Relaxed surfaces of Pb2GaZr4N2 (P3m1)

Miller indices refer to the conventional cell with roughly a = 6.7 Å, c = 17.8 Å. A slab's termination, or an adsorbate's site, needn't be the most stable one. Unless it was free, the lattice is the bulk crystal's, which may come from another functional.

A (0001) slab (4 Ga, 8 N, 8 Pb and 16 Zr atoms), relaxed in r2SCAN with the first 20 atoms held:
36
Lattice="6.6128 0 0 -3.3064 5.7268 0 0 0 29.7813" pbc="T T F"
Pb 1.645 0.95 6.038
Pb 4.967 0.95 6.038
Pb 3.306 3.827 6.038
Ga 0 3.818 6.648
Zr 3.306 0.004 8.737
Zr 1.657 2.861 8.737
Zr 4.956 2.861 8.737
Zr 0 0 8.767
N 0 1.919 10.003
N 3.306 1.909 9.985
N -1.645 4.767 10.003
N 1.645 4.767 10.003
Zr 1.675 0.967 11.218
Zr 4.937 0.967 11.218
Zr 3.306 3.792 11.218
Zr 0 3.818 11.28
Pb 0 0 13.523
Ga 3.306 0.043 13.522
Ga 1.69 2.842 13.522
Ga 4.923 2.842 13.522
Zr 1.674 0.967 15.823
Zr 4.938 0.967 15.823
Zr 0 3.818 15.763
Zr 3.306 3.793 15.823
N 0 1.914 17.064
N 3.306 1.909 17.083
N -1.648 4.77 17.064
N 1.648 4.77 17.064
Zr 0 0 18.286
Zr -1.647 2.867 18.29
Zr 1.647 2.867 18.29
Zr 0 5.72 18.29
Pb 1.652 0.954 20.963
Pb 4.961 0.954 20.963
Pb 0 3.818 20.961
Pb 3.306 3.819 20.963

A (0001) slab with CO added as an adsorbate (1 C, 4 Ga, 8 N, 1 O, 8 Pb and 16 Zr atoms), relaxed in r2SCAN with the first 16 atoms held:
38
Lattice="6.6128 0 0 -3.3064 5.7268 0 0 0 29.7813" pbc="T T F"
Pb 1.651 0.953 6.329
Pb 4.962 0.953 6.329
Pb 0 3.818 6.325
Pb 3.306 3.82 6.329
Zr 0 0 9.006
Zr -1.645 2.868 8.999
Zr 1.645 2.868 8.999
Zr 0 5.718 8.999
N 0 1.915 10.245
N 3.306 1.909 10.21
N -1.648 4.769 10.245
N 1.648 4.769 10.245
Zr 1.678 0.969 11.453
Zr 4.935 0.969 11.453
Zr 0 3.818 11.519
Zr 3.306 3.79 11.453
Ga 3.304 0.04 13.759
Ga 1.686 2.842 13.759
Ga 4.922 2.842 13.759
Pb 3.304 5.726 13.759
Zr -0.005 3.816 16.007
Zr 1.67 0.965 16.067
Zr 4.935 0.965 16.067
Zr 3.302 3.793 16.067
N -0.005 1.92 17.316
N 3.302 1.907 17.312
N -1.647 4.764 17.317
N 1.638 4.765 17.316
Zr 3.302 5.725 18.527
Zr 3.302 0.007 18.559
Zr 1.657 2.857 18.558
Zr 4.947 2.857 18.559
Ga -0.004 3.817 20.655
Pb 1.646 0.952 21.212
Pb 4.957 0.951 21.213
Pb 3.301 3.819 21.212
C -0.005 3.817 22.626
O -0.007 3.817 23.767

A (0001) slab (4 Ga, 8 N, 8 Pb and 16 Zr atoms), relaxed in r2SCAN with the first 16 atoms held:
36
Lattice="6.6128 0 0 -3.3064 5.7268 0 0 0 29.7813" pbc="T T F"
Pb 1.651 0.953 6.329
Pb 4.962 0.953 6.329
Pb 0 3.818 6.325
Pb 3.306 3.82 6.329
Zr 0 0 9.006
Zr -1.645 2.868 8.999
Zr 1.645 2.868 8.999
Zr 0 5.718 8.999
N 0 1.915 10.245
N 3.306 1.909 10.21
N -1.648 4.769 10.245
N 1.648 4.769 10.245
Zr 1.678 0.969 11.453
Zr 4.935 0.969 11.453
Zr 0 3.818 11.519
Zr 3.306 3.79 11.453
Pb 0.003 0.002 13.757
Ga 3.309 0.048 13.759
Ga 1.696 2.843 13.759
Ga 4.924 2.843 13.759
Zr 0.006 3.822 16.005
Zr 1.677 0.969 16.061
Zr 4.948 0.969 16.061
Zr 3.312 3.802 16.061
N 0.007 1.928 17.314
N 3.313 1.913 17.287
N -1.634 4.77 17.314
N 1.647 4.77 17.314
Zr 0.007 0.005 18.523
Zr 3.313 0.011 18.554
Zr -1.652 2.865 18.553
Zr 1.665 2.865 18.554
Ga 0.005 3.822 20.637
Pb 1.652 0.955 21.251
Pb 4.973 0.956 21.251
Pb 3.312 3.83 21.251
